Relaxed surfaces of Mo2O5 (I-4)

Miller indices refer to the conventional cell with roughly a = 15.5 Å, c = 3.8 Å. A slab's termination, or an adsorbate's site, needn't be the most stable one. Unless it was free, the lattice is the bulk crystal's, which may come from another functional.

A (110) slab (20 Mo and 50 O atoms, net moment 1.2 μB), relaxed in r2SCAN:
70
Lattice="3.7866 0 0 0 21.9672 0 0 0 25.5641" pbc="T T F"
O 1.894 21.927 7.117
O 1.884 8.006 7.424
O 1.902 15.285 7.54
O 3.778 3.765 7.584
Mo 0.005 21.77 7.61
O 0.003 19.977 8.018
O 1.897 17.929 8.722
O 3.778 6.532 8.775
Mo 1.885 7.13 8.84
O 1.885 11.739 8.907
Mo 3.781 4.475 9.104
Mo 1.903 15.806 9.123
Mo 0.002 18.43 9.09
O 1.886 5.065 9.186
O 3.784 0.535 9.256
O 0.008 16.371 9.313
O 1.89 14.223 10.031
O 3.777 3.036 10.202
O 1.884 8.198 10.306
Mo 1.885 12.348 10.447
O 3.781 19.166 10.682
Mo 3.782 1.279 11.02
O 3.778 12.521 11.081
O 3.783 5.475 11.306
O 1.918 16.757 11.297
O 1.887 10.597 11.399
O 1.887 1.491 11.501
O 3.779 21.56 11.805
Mo 1.881 8.948 12.07
O 0.011 15.046 12.453
Mo 3.771 19.854 12.516
O 3.78 8.908 12.602
O 1.89 7.005 12.738
O 1.89 3.978 12.826
Mo 2.85 5.492 12.782
O 1.885 13.114 12.81
Mo 1.019 16.475 12.782
O 1.885 19.836 12.755
O 3.78 2.075 12.962
Mo 3.771 13.097 13.049
O 0.011 17.905 13.111
Mo 1.881 2.036 13.494
O 3.779 11.39 13.759
O 1.887 9.492 14.063
O 1.887 0.386 14.165
O 3.783 5.508 14.259
O 1.918 16.193 14.267
Mo 3.782 9.704 14.545
O 3.778 20.429 14.483
O 3.781 13.784 14.883
Mo 1.885 20.603 15.117
O 1.884 2.785 15.258
O 3.777 7.947 15.363
O 1.89 18.727 15.533
O 3.784 10.448 16.308
O 0.008 16.579 16.251
O 1.886 5.918 16.378
Mo 1.903 17.145 16.441
Mo 3.781 6.508 16.46
Mo 0.002 14.52 16.474
Mo 1.885 3.853 16.724
O 1.885 21.212 16.657
O 3.778 4.451 16.789
O 1.897 15.021 16.842
O 0.003 12.973 17.546
O 3.778 7.218 17.98
Mo 0.005 11.18 17.954
O 1.902 17.666 18.025
O 1.884 2.977 18.14
O 1.894 11.023 18.447

A (110) slab with H added as an adsorbate (1 H, 40 Mo and 100 O atoms, net moment 4.4 μB), relaxed in r2SCAN with the first 72 atoms held:
141
Lattice="7.5732 0 0 0 21.9672 0 0 0 25.5641" pbc="T T F"
O 1.894 21.927 5.867
O 5.681 21.927 5.867
O 1.884 8.006 6.174
O 5.671 8.006 6.174
O 3.778 3.765 6.334
O 7.564 3.765 6.334
O 1.902 15.285 6.29
O 5.689 15.285 6.29
Mo 0.005 21.77 6.36
Mo 3.792 21.77 6.36
O 0.003 19.977 6.768
O 3.789 19.977 6.768
O 3.778 6.532 7.525
O 7.565 6.532 7.525
O 1.897 17.929 7.472
O 5.683 17.929 7.472
Mo 1.885 7.13 7.59
Mo 5.672 7.13 7.59
O 1.885 11.739 7.657
O 5.672 11.739 7.657
Mo 0.002 18.43 7.84
Mo 3.788 18.43 7.84
Mo 3.781 4.475 7.854
Mo 7.568 4.475 7.854
O 1.886 5.065 7.936
O 5.672 5.065 7.936
Mo 1.903 15.806 7.873
Mo 5.69 15.806 7.873
O 3.784 0.535 8.006
O 7.571 0.535 8.006
O 0.008 16.371 8.063
O 3.794 16.371 8.063
O 1.89 14.223 8.781
O 5.677 14.223 8.781
O 3.777 3.036 8.952
O 7.563 3.036 8.952
O 1.884 8.198 9.056
O 5.671 8.198 9.056
Mo 1.885 12.348 9.197
Mo 5.672 12.348 9.197
O 3.781 19.166 9.432
O 7.567 19.166 9.432
Mo 3.782 1.279 9.77
Mo 7.569 1.279 9.77
O 3.778 12.521 9.831
O 7.565 12.521 9.831
O 1.918 16.757 10.047
O 5.705 16.757 10.047
O 3.783 5.475 10.056
O 7.57 5.475 10.056
O 1.887 10.597 10.149
O 5.674 10.597 10.149
O 1.887 1.491 10.251
O 5.674 1.491 10.251
O 3.779 21.56 10.555
O 7.566 21.56 10.555
Mo 1.881 8.948 10.82
Mo 5.667 8.948 10.82
O 0.011 15.046 11.203
O 3.798 15.046 11.203
Mo 3.771 19.854 11.266
Mo 7.557 19.854 11.266
O 3.78 8.908 11.352
O 7.566 8.908 11.352
Mo 2.85 5.492 11.532
Mo 6.637 5.492 11.532
Mo 1.019 16.475 11.532
Mo 4.805 16.475 11.532
O 1.885 19.836 11.505
O 5.671 19.836 11.505
O 1.89 3.978 11.576
O 5.676 3.978 11.576
O 1.891 7.005 11.484
O 5.676 7.005 11.488
O 1.911 13.119 11.512
O 5.615 13.109 11.531
O 0.001 2.052 11.735
O 3.772 2.068 11.726
Mo 7.535 13.08 11.803
Mo 3.749 13.131 11.903
O 0.048 17.921 11.941
O 3.788 17.898 11.87
Mo 1.882 2.077 12.254
Mo 5.665 2.05 12.26
O 3.767 11.413 12.523
O 7.567 11.403 12.558
O 1.843 9.494 12.82
O 5.709 9.507 12.815
O 5.648 0.384 12.902
O 1.931 0.356 12.999
O 3.8 5.523 13.001
O 7.565 5.497 13.011
O 1.89 16.12 13.024
O 5.769 16.192 12.969
Mo 3.775 9.675 13.246
O 0.025 20.476 13.239
O 3.768 20.371 13.277
Mo 7.563 9.718 13.372
O 3.682 13.886 13.612
H 0.886 18.374 13.635
O 7.452 13.744 13.667
Mo 1.91 20.679 13.842
Mo 5.69 20.637 13.865
O 5.679 2.784 14.005
O 1.874 2.744 14.079
O 7.556 7.92 14.088
O 3.787 7.959 14.15
O 1.642 18.575 14.216
O 5.801 18.755 14.252
O 3.908 16.729 14.732
O 3.716 10.515 15.025
O 1.89 5.914 15.1
O 7.525 10.352 15.109
O 7.542 16.48 15.066
O 5.672 5.893 15.151
Mo 0.003 6.495 15.198
Mo 3.776 6.485 15.196
Mo 3.653 14.76 15.227
Mo 1.966 16.79 15.203
Mo 5.735 17.2 15.168
Mo 7.369 14.403 15.274
O 5.656 21.236 15.407
Mo 1.887 3.822 15.501
Mo 5.677 3.853 15.51
O 0.036 4.43 15.529
O 3.741 4.413 15.49
O 1.951 21.087 15.454
O 1.686 14.836 15.663
O 5.584 15.09 15.694
O 3.731 13.035 16.177
O 7.348 12.882 16.35
Mo 3.694 11.307 16.597
O 3.762 7.132 16.743
O 0.005 7.225 16.709
O 5.623 17.757 16.735
Mo 7.452 11.083 16.837
O 2.169 17.351 16.758
O 1.896 2.91 16.901
O 5.665 2.993 16.932
O 1.992 11.011 17.233
O 5.371 10.94 17.274

A (110) slab with H added as an adsorbate (1 H, 40 Mo and 100 O atoms, net moment 2 μB), relaxed in r2SCAN with the first 72 atoms held:
141
Lattice="7.5732 0 0 0 21.9672 0 0 0 25.5641" pbc="T T F"
O 1.894 21.927 5.867
O 5.681 21.927 5.867
O 1.884 8.006 6.174
O 5.671 8.006 6.174
O 3.778 3.765 6.334
O 7.564 3.765 6.334
O 1.902 15.285 6.29
O 5.689 15.285 6.29
Mo 0.005 21.77 6.36
Mo 3.792 21.77 6.36
O 0.003 19.977 6.768
O 3.789 19.977 6.768
O 3.778 6.532 7.525
O 7.565 6.532 7.525
O 1.897 17.929 7.472
O 5.683 17.929 7.472
Mo 1.885 7.13 7.59
Mo 5.672 7.13 7.59
O 1.885 11.739 7.657
O 5.672 11.739 7.657
Mo 0.002 18.43 7.84
Mo 3.788 18.43 7.84
Mo 3.781 4.475 7.854
Mo 7.568 4.475 7.854
O 1.886 5.065 7.936
O 5.672 5.065 7.936
Mo 1.903 15.806 7.873
Mo 5.69 15.806 7.873
O 3.784 0.535 8.006
O 7.571 0.535 8.006
O 0.008 16.371 8.063
O 3.794 16.371 8.063
O 1.89 14.223 8.781
O 5.677 14.223 8.781
O 3.777 3.036 8.952
O 7.563 3.036 8.952
O 1.884 8.198 9.056
O 5.671 8.198 9.056
Mo 1.885 12.348 9.197
Mo 5.672 12.348 9.197
O 3.781 19.166 9.432
O 7.567 19.166 9.432
Mo 3.782 1.279 9.77
Mo 7.569 1.279 9.77
O 3.778 12.521 9.831
O 7.565 12.521 9.831
O 1.918 16.757 10.047
O 5.705 16.757 10.047
O 3.783 5.475 10.056
O 7.57 5.475 10.056
O 1.887 10.597 10.149
O 5.674 10.597 10.149
O 1.887 1.491 10.251
O 5.674 1.491 10.251
O 3.779 21.56 10.555
O 7.566 21.56 10.555
Mo 1.881 8.948 10.82
Mo 5.667 8.948 10.82
O 0.011 15.046 11.203
O 3.798 15.046 11.203
Mo 3.771 19.854 11.266
Mo 7.557 19.854 11.266
O 3.78 8.908 11.352
O 7.566 8.908 11.352
Mo 2.85 5.492 11.532
Mo 6.637 5.492 11.532
Mo 1.019 16.475 11.532
Mo 4.805 16.475 11.532
O 1.885 19.836 11.505
O 5.671 19.836 11.505
O 1.89 3.978 11.576
O 5.676 3.978 11.576
O 1.89 7.004 11.485
O 5.675 7.004 11.486
O 1.874 13.105 11.578
O 5.682 13.106 11.579
O 3.78 2.081 11.706
O 7.566 2.072 11.713
Mo 3.771 13.09 11.795
Mo 7.557 13.102 11.843
O 0.011 17.907 11.859
O 3.797 17.905 11.859
Mo 1.882 2.039 12.241
Mo 5.666 2.039 12.24
O 3.779 11.385 12.477
O 7.565 11.383 12.58
O 1.882 9.478 12.814
O 5.677 9.477 12.814
O 1.897 0.389 12.907
O 5.662 0.388 12.907
O 3.782 5.51 13.009
O 7.571 5.51 13.006
O 1.913 16.2 13.022
O 5.707 16.199 13.016
O 3.778 20.422 13.238
O 7.565 20.454 13.227
Mo 3.781 9.686 13.271
Mo 7.567 9.675 13.305
O 3.781 13.805 13.583
O 7.569 13.803 13.697
Mo 1.882 20.616 13.865
Mo 5.674 20.616 13.866
O 1.887 2.776 14.009
O 5.668 2.776 14.009
O 3.776 7.948 14.142
O 7.562 7.938 14.155
O 1.854 18.744 14.279
O 5.712 18.744 14.279
O 3.786 10.504 15.009
O 3.793 16.673 14.959
O 1.888 5.898 15.135
O 5.669 5.897 15.132
Mo 3.787 14.617 15.145
O 0.006 16.557 15.064
Mo 3.781 6.496 15.219
Mo 7.567 6.483 15.236
O 0 10.342 15.221
Mo 1.893 17.173 15.204
Mo 5.697 17.173 15.207
Mo 0.001 14.514 15.301
O 1.888 21.228 15.404
O 5.67 21.228 15.404
Mo 1.888 3.834 15.481
Mo 5.669 3.833 15.48
O 7.564 4.424 15.543
O 3.779 4.435 15.551
O 1.921 15.06 15.586
O 5.658 15.06 15.585
O 3.789 13.044 16.159
O 0.002 13.086 16.546
Mo 3.786 11.294 16.603
O 3.78 7.18 16.747
O 7.563 7.138 16.774
Mo 7.571 11.21 16.761
O 1.919 17.706 16.782
O 5.669 17.708 16.784
O 1.887 2.955 16.893
O 5.668 2.952 16.892
O 2.004 11.158 17.115
O 5.573 11.158 17.112
H 0.002 10.316 18.204

A (110) slab (40 Mo and 100 O atoms, net moment 3 μB), relaxed in r2SCAN with the first 72 atoms held:
140
Lattice="7.5732 0 0 0 21.9672 0 0 0 25.5641" pbc="T T F"
O 1.894 21.927 5.867
O 5.681 21.927 5.867
O 1.884 8.006 6.174
O 5.671 8.006 6.174
O 3.778 3.765 6.334
O 7.564 3.765 6.334
O 1.902 15.285 6.29
O 5.689 15.285 6.29
Mo 0.005 21.77 6.36
Mo 3.792 21.77 6.36
O 0.003 19.977 6.768
O 3.789 19.977 6.768
O 3.778 6.532 7.525
O 7.565 6.532 7.525
O 1.897 17.929 7.472
O 5.683 17.929 7.472
Mo 1.885 7.13 7.59
Mo 5.672 7.13 7.59
O 1.885 11.739 7.657
O 5.672 11.739 7.657
Mo 0.002 18.43 7.84
Mo 3.788 18.43 7.84
Mo 3.781 4.475 7.854
Mo 7.568 4.475 7.854
O 1.886 5.065 7.936
O 5.672 5.065 7.936
Mo 1.903 15.806 7.873
Mo 5.69 15.806 7.873
O 3.784 0.535 8.006
O 7.571 0.535 8.006
O 0.008 16.371 8.063
O 3.794 16.371 8.063
O 1.89 14.223 8.781
O 5.677 14.223 8.781
O 3.777 3.036 8.952
O 7.563 3.036 8.952
O 1.884 8.198 9.056
O 5.671 8.198 9.056
Mo 1.885 12.348 9.197
Mo 5.672 12.348 9.197
O 3.781 19.166 9.432
O 7.567 19.166 9.432
Mo 3.782 1.279 9.77
Mo 7.569 1.279 9.77
O 3.778 12.521 9.831
O 7.565 12.521 9.831
O 1.918 16.757 10.047
O 5.705 16.757 10.047
O 3.783 5.475 10.056
O 7.57 5.475 10.056
O 1.887 10.597 10.149
O 5.674 10.597 10.149
O 1.887 1.491 10.251
O 5.674 1.491 10.251
O 3.779 21.56 10.555
O 7.566 21.56 10.555
Mo 1.881 8.948 10.82
Mo 5.667 8.948 10.82
O 0.011 15.046 11.203
O 3.798 15.046 11.203
Mo 3.771 19.854 11.266
Mo 7.557 19.854 11.266
O 3.78 8.908 11.352
O 7.566 8.908 11.352
Mo 2.85 5.492 11.532
Mo 6.637 5.492 11.532
Mo 1.019 16.475 11.532
Mo 4.805 16.475 11.532
O 1.885 19.836 11.505
O 5.671 19.836 11.505
O 1.89 3.978 11.576
O 5.676 3.978 11.576
O 1.889 7.004 11.485
O 5.675 7.002 11.489
O 1.914 13.119 11.514
O 5.618 13.11 11.521
O 0.006 2.075 11.722
O 3.77 2.08 11.717
Mo 7.537 13.086 11.8
Mo 3.754 13.128 11.89
O 0.028 17.911 11.866
O 3.795 17.908 11.872
Mo 1.884 1.992 12.245
Mo 5.668 2.068 12.244
O 3.771 11.41 12.512
O 7.566 11.41 12.558
O 1.843 9.498 12.819
O 5.711 9.505 12.817
O 1.907 0.356 12.919
O 5.665 0.398 12.891
O 3.791 5.525 13.006
O 7.562 5.499 13.012
O 1.907 16.155 13.027
O 5.763 16.192 12.968
Mo 3.776 9.679 13.247
O 0.019 20.458 13.249
O 3.769 20.406 13.267
Mo 7.564 9.724 13.374
O 3.711 13.877 13.602
O 7.455 13.771 13.661
Mo 1.89 20.495 13.88
Mo 5.681 20.667 13.851
O 1.879 2.758 14.012
O 5.675 2.785 14.009
O 7.56 7.931 14.1
O 3.781 7.966 14.158
O 5.779 18.775 14.236
O 1.864 18.671 14.314
O 3.931 16.747 14.783
O 3.727 10.536 15.02
O 7.543 16.546 15.023
O 1.888 5.908 15.104
O 5.669 5.902 15.142
O 7.531 10.376 15.106
Mo 3.776 6.493 15.206
Mo 7.571 6.5 15.208
Mo 3.658 14.775 15.194
Mo 1.963 16.946 15.151
Mo 5.755 17.244 15.17
Mo 7.402 14.456 15.258
O 1.914 21.169 15.396
O 5.654 21.249 15.4
Mo 1.884 3.828 15.459
Mo 5.674 3.855 15.495
O 0.022 4.439 15.536
O 3.75 4.425 15.51
O 1.698 14.913 15.6
O 5.605 15.116 15.656
O 3.723 13.071 16.161
O 7.39 12.937 16.327
Mo 3.705 11.342 16.586
O 0 7.222 16.722
O 5.675 17.798 16.743
O 3.761 7.139 16.752
Mo 7.474 11.135 16.822
O 2.122 17.363 16.759
O 1.889 2.926 16.859
O 5.666 3.003 16.923
O 1.996 11.049 17.222
O 5.391 11.002 17.258

A (110) slab with OH added as an adsorbate (1 H, 40 Mo and 101 O atoms, net moment 0.4 μB), relaxed in r2SCAN with the first 72 atoms held:
142
Lattice="7.5732 0 0 0 21.9672 0 0 0 25.5641" pbc="T T F"
O 1.894 21.927 5.867
O 5.681 21.927 5.867
O 1.884 8.006 6.174
O 5.671 8.006 6.174
O 3.778 3.765 6.334
O 7.564 3.765 6.334
O 1.902 15.285 6.29
O 5.689 15.285 6.29
Mo 0.005 21.77 6.36
Mo 3.792 21.77 6.36
O 0.003 19.977 6.768
O 3.789 19.977 6.768
O 3.778 6.532 7.525
O 7.565 6.532 7.525
O 1.897 17.929 7.472
O 5.683 17.929 7.472
Mo 1.885 7.13 7.59
Mo 5.672 7.13 7.59
O 1.885 11.739 7.657
O 5.672 11.739 7.657
Mo 0.002 18.43 7.84
Mo 3.788 18.43 7.84
Mo 3.781 4.475 7.854
Mo 7.568 4.475 7.854
O 1.886 5.065 7.936
O 5.672 5.065 7.936
Mo 1.903 15.806 7.873
Mo 5.69 15.806 7.873
O 3.784 0.535 8.006
O 7.571 0.535 8.006
O 0.008 16.371 8.063
O 3.794 16.371 8.063
O 1.89 14.223 8.781
O 5.677 14.223 8.781
O 3.777 3.036 8.952
O 7.563 3.036 8.952
O 1.884 8.198 9.056
O 5.671 8.198 9.056
Mo 1.885 12.348 9.197
Mo 5.672 12.348 9.197
O 3.781 19.166 9.432
O 7.567 19.166 9.432
Mo 3.782 1.279 9.77
Mo 7.569 1.279 9.77
O 3.778 12.521 9.831
O 7.565 12.521 9.831
O 1.918 16.757 10.047
O 5.705 16.757 10.047
O 3.783 5.475 10.056
O 7.57 5.475 10.056
O 1.887 10.597 10.149
O 5.674 10.597 10.149
O 1.887 1.491 10.251
O 5.674 1.491 10.251
O 3.779 21.56 10.555
O 7.566 21.56 10.555
Mo 1.881 8.948 10.82
Mo 5.667 8.948 10.82
O 0.011 15.046 11.203
O 3.798 15.046 11.203
Mo 3.771 19.854 11.266
Mo 7.557 19.854 11.266
O 3.78 8.908 11.352
O 7.566 8.908 11.352
Mo 2.85 5.492 11.532
Mo 6.637 5.492 11.532
Mo 1.019 16.475 11.532
Mo 4.805 16.475 11.532
O 1.885 19.836 11.505
O 5.671 19.836 11.505
O 1.89 3.978 11.576
O 5.676 3.978 11.576
O 1.892 7.004 11.482
O 5.673 7.003 11.483
O 1.886 13.111 11.587
O 5.67 13.111 11.583
O 3.781 2.076 11.71
O 7.567 2.072 11.714
Mo 3.772 13.097 11.777
Mo 7.557 13.097 11.803
O 0.01 17.905 11.862
O 3.798 17.906 11.858
Mo 1.882 2.034 12.242
Mo 5.668 2.035 12.245
O 3.78 11.358 12.451
O 7.562 11.389 12.566
O 1.857 9.487 12.817
O 5.704 9.489 12.815
O 1.892 0.385 12.91
O 5.667 0.385 12.912
O 3.783 5.529 13.008
O 7.57 5.519 13.007
O 1.923 16.201 13.014
O 5.701 16.197 13.019
Mo 3.781 9.688 13.247
O 3.779 20.424 13.237
O 7.565 20.44 13.231
Mo 7.569 9.719 13.353
O 3.789 13.763 13.646
O 7.566 13.787 13.692
Mo 1.885 20.605 13.87
Mo 5.673 20.604 13.87
O 1.886 2.779 14.008
O 5.669 2.781 14.009
O 7.56 7.961 14.147
O 3.781 7.99 14.15
O 1.87 18.736 14.286
O 5.694 18.735 14.288
O 3.782 10.559 14.98
O 0.008 16.545 15.039
O 3.793 16.611 15.021
O 1.885 5.914 15.117
O 5.675 5.916 15.129
O 0.006 10.418 15.143
Mo 3.781 6.508 15.223
Mo 7.57 6.5 15.225
Mo 3.79 14.591 15.185
Mo 1.889 17.158 15.213
Mo 5.703 17.155 15.213
Mo 0.005 14.499 15.273
O 1.889 21.222 15.406
O 5.669 21.221 15.407
Mo 1.888 3.85 15.47
Mo 5.672 3.852 15.474
O 7.569 4.443 15.537
O 3.778 4.452 15.535
O 1.895 15.047 15.549
O 5.689 15.039 15.556
Mo 3.768 11.449 16.539
O 0.029 13.062 16.484
O 3.778 13.307 16.566
O 0.003 7.163 16.759
O 3.769 7.17 16.757
Mo 7.533 11.214 16.81
O 1.89 17.681 16.793
O 5.699 17.675 16.794
O 1.89 2.976 16.886
O 5.668 2.983 16.892
O 2.037 11.154 17.044
O 5.547 11.208 16.983
O 7.56 10.362 18.482
H 0.875 10.14 18.793

A (110) slab (40 Mo and 100 O atoms, net moment 2.5 μB), relaxed in r2SCAN with the first 72 atoms held:
140
Lattice="7.5732 0 0 0 21.9672 0 0 0 25.5641" pbc="T T F"
O 1.894 21.927 5.867
O 5.681 21.927 5.867
O 1.884 8.006 6.174
O 5.671 8.006 6.174
O 3.778 3.765 6.334
O 7.564 3.765 6.334
O 1.902 15.285 6.29
O 5.689 15.285 6.29
Mo 0.005 21.77 6.36
Mo 3.792 21.77 6.36
O 0.003 19.977 6.768
O 3.789 19.977 6.768
O 3.778 6.532 7.525
O 7.565 6.532 7.525
O 1.897 17.929 7.472
O 5.683 17.929 7.472
Mo 1.885 7.13 7.59
Mo 5.672 7.13 7.59
O 1.885 11.739 7.657
O 5.672 11.739 7.657
Mo 0.002 18.43 7.84
Mo 3.788 18.43 7.84
Mo 3.781 4.475 7.854
Mo 7.568 4.475 7.854
O 1.886 5.065 7.936
O 5.672 5.065 7.936
Mo 1.903 15.806 7.873
Mo 5.69 15.806 7.873
O 3.784 0.535 8.006
O 7.571 0.535 8.006
O 0.008 16.371 8.063
O 3.794 16.371 8.063
O 1.89 14.223 8.781
O 5.677 14.223 8.781
O 3.777 3.036 8.952
O 7.563 3.036 8.952
O 1.884 8.198 9.056
O 5.671 8.198 9.056
Mo 1.885 12.348 9.197
Mo 5.672 12.348 9.197
O 3.781 19.166 9.432
O 7.567 19.166 9.432
Mo 3.782 1.279 9.77
Mo 7.569 1.279 9.77
O 3.778 12.521 9.831
O 7.565 12.521 9.831
O 1.918 16.757 10.047
O 5.705 16.757 10.047
O 3.783 5.475 10.056
O 7.57 5.475 10.056
O 1.887 10.597 10.149
O 5.674 10.597 10.149
O 1.887 1.491 10.251
O 5.674 1.491 10.251
O 3.779 21.56 10.555
O 7.566 21.56 10.555
Mo 1.881 8.948 10.82
Mo 5.667 8.948 10.82
O 0.011 15.046 11.203
O 3.798 15.046 11.203
Mo 3.771 19.854 11.266
Mo 7.557 19.854 11.266
O 3.78 8.908 11.352
O 7.566 8.908 11.352
Mo 2.85 5.492 11.532
Mo 6.637 5.492 11.532
Mo 1.019 16.475 11.532
Mo 4.805 16.475 11.532
O 1.885 19.836 11.505
O 5.671 19.836 11.505
O 1.89 3.978 11.576
O 5.676 3.978 11.576
O 1.892 7.005 11.49
O 5.672 7.002 11.489
O 1.899 13.116 11.538
O 5.658 13.112 11.539
O 3.78 2.08 11.71
O 7.566 2.074 11.714
Mo 3.771 13.093 11.824
Mo 7.557 13.095 11.809
O 0.012 17.907 11.86
O 3.797 17.906 11.86
Mo 1.881 2.037 12.238
Mo 5.667 2.041 12.247
O 3.777 11.386 12.479
O 7.568 11.411 12.561
O 1.846 9.498 12.82
O 5.714 9.501 12.82
O 1.895 0.389 12.913
O 5.665 0.392 12.915
O 3.783 5.507 13.008
O 7.566 5.498 13.01
O 1.913 16.196 13.02
O 5.709 16.195 13.014
O 3.778 20.423 13.237
O 7.565 20.448 13.229
Mo 3.781 9.674 13.252
Mo 7.568 9.727 13.369
O 3.781 13.788 13.599
O 7.567 13.791 13.666
Mo 1.883 20.611 13.866
Mo 5.673 20.612 13.867
O 1.881 2.782 14.01
O 5.674 2.791 14.006
O 3.777 7.946 14.129
O 7.565 7.934 14.104
O 1.862 18.737 14.279
O 5.705 18.737 14.277
O 3.785 10.491 15.028
O 0.007 16.567 15.042
O 3.794 16.653 14.965
O 1.886 5.915 15.126
O 5.671 5.912 15.138
O 7.569 10.389 15.102
Mo 3.78 6.502 15.216
Mo 7.569 6.509 15.216
Mo 3.789 14.602 15.183
Mo 1.893 17.164 15.203
Mo 5.699 17.165 15.203
Mo 0.002 14.496 15.262
O 1.887 21.22 15.407
O 5.669 21.219 15.408
Mo 1.884 3.844 15.473
Mo 5.674 3.85 15.481
O 3.77 4.442 15.543
O 0.001 4.452 15.558
O 1.901 15.053 15.608
O 5.68 15.055 15.607
O 3.79 12.985 16.195
O 0.003 12.978 16.365
Mo 3.789 11.243 16.627
O 3.774 7.191 16.745
O 7.569 7.238 16.726
Mo 0.003 11.155 16.812
O 1.916 17.703 16.779
O 5.675 17.707 16.778
O 1.886 2.953 16.88
O 5.669 2.967 16.892
O 2.064 10.981 17.261
O 5.514 10.981 17.259

A (110) slab with H added as an adsorbate (1 H, 40 Mo and 100 O atoms, net moment 5.2 μB), relaxed in r2SCAN with the first 72 atoms held:
141
Lattice="7.5732 0 0 0 21.9672 0 0 0 25.5641" pbc="T T F"
O 1.894 21.927 5.867
O 5.681 21.927 5.867
O 1.884 8.006 6.174
O 5.671 8.006 6.174
O 3.778 3.765 6.334
O 7.564 3.765 6.334
O 1.902 15.285 6.29
O 5.689 15.285 6.29
Mo 0.005 21.77 6.36
Mo 3.792 21.77 6.36
O 0.003 19.977 6.768
O 3.789 19.977 6.768
O 3.778 6.532 7.525
O 7.565 6.532 7.525
O 1.897 17.929 7.472
O 5.683 17.929 7.472
Mo 1.885 7.13 7.59
Mo 5.672 7.13 7.59
O 1.885 11.739 7.657
O 5.672 11.739 7.657
Mo 0.002 18.43 7.84
Mo 3.788 18.43 7.84
Mo 3.781 4.475 7.854
Mo 7.568 4.475 7.854
O 1.886 5.065 7.936
O 5.672 5.065 7.936
Mo 1.903 15.806 7.873
Mo 5.69 15.806 7.873
O 3.784 0.535 8.006
O 7.571 0.535 8.006
O 0.008 16.371 8.063
O 3.794 16.371 8.063
O 1.89 14.223 8.781
O 5.677 14.223 8.781
O 3.777 3.036 8.952
O 7.563 3.036 8.952
O 1.884 8.198 9.056
O 5.671 8.198 9.056
Mo 1.885 12.348 9.197
Mo 5.672 12.348 9.197
O 3.781 19.166 9.432
O 7.567 19.166 9.432
Mo 3.782 1.279 9.77
Mo 7.569 1.279 9.77
O 3.778 12.521 9.831
O 7.565 12.521 9.831
O 1.918 16.757 10.047
O 5.705 16.757 10.047
O 3.783 5.475 10.056
O 7.57 5.475 10.056
O 1.887 10.597 10.149
O 5.674 10.597 10.149
O 1.887 1.491 10.251
O 5.674 1.491 10.251
O 3.779 21.56 10.555
O 7.566 21.56 10.555
Mo 1.881 8.948 10.82
Mo 5.667 8.948 10.82
O 0.011 15.046 11.203
O 3.798 15.046 11.203
Mo 3.771 19.854 11.266
Mo 7.557 19.854 11.266
O 3.78 8.908 11.352
O 7.566 8.908 11.352
Mo 2.85 5.492 11.532
Mo 6.637 5.492 11.532
Mo 1.019 16.475 11.532
Mo 4.805 16.475 11.532
O 1.885 19.836 11.505
O 5.671 19.836 11.505
O 1.89 3.978 11.576
O 5.676 3.978 11.576
O 1.889 7.006 11.486
O 5.675 7.003 11.49
O 1.917 13.122 11.514
O 5.615 13.112 11.531
O 0.008 2.074 11.719
O 3.771 2.078 11.717
Mo 7.539 13.078 11.802
Mo 3.753 13.136 11.917
O 0.03 17.903 11.872
O 3.791 17.904 11.88
Mo 5.67 2.056 12.244
Mo 1.886 1.981 12.256
O 3.771 11.419 12.533
O 7.565 11.405 12.566
O 1.842 9.498 12.817
O 5.709 9.504 12.815
O 1.911 0.355 12.92
O 5.67 0.386 12.892
O 3.788 5.522 13.009
O 7.561 5.495 13.012
O 1.915 16.161 13.045
O 5.763 16.185 12.966
Mo 3.774 9.677 13.25
O 0.047 20.445 13.256
O 3.76 20.409 13.278
Mo 7.562 9.715 13.376
O 3.691 13.901 13.625
O 7.491 13.761 13.682
Mo 1.902 20.437 13.895
Mo 5.693 20.645 13.854
O 1.877 2.763 14.012
O 5.678 2.775 14.01
O 7.561 7.92 14.085
O 3.778 7.958 14.152
O 5.795 18.756 14.216
O 1.911 18.676 14.361
O 3.945 16.745 14.8
O 3.711 10.514 15.03
O 7.564 16.489 14.976
Mo 1.99 16.784 15.015
O 1.887 5.905 15.114
O 5.667 5.901 15.138
O 7.523 10.346 15.112
Mo 3.777 6.491 15.204
Mo 7.569 6.498 15.207
Mo 3.642 14.776 15.244
Mo 5.787 17.214 15.155
Mo 7.409 14.416 15.29
O 1.886 21.167 15.396
O 5.668 21.215 15.408
Mo 1.883 3.832 15.465
Mo 5.673 3.848 15.487
O 0.008 4.443 15.546
O 3.761 4.426 15.52
O 5.616 15.107 15.679
O 1.696 14.858 15.758
O 3.723 13.036 16.185
O 7.355 12.883 16.348
Mo 3.69 11.31 16.599
O 3.765 7.144 16.748
O 7.567 7.239 16.712
O 5.746 17.804 16.718
Mo 7.455 11.085 16.838
O 2.042 17.354 16.819
O 1.887 2.94 16.872
O 5.667 2.989 16.911
H 1.958 18.299 16.999
O 1.987 11.002 17.236
O 5.366 10.946 17.277
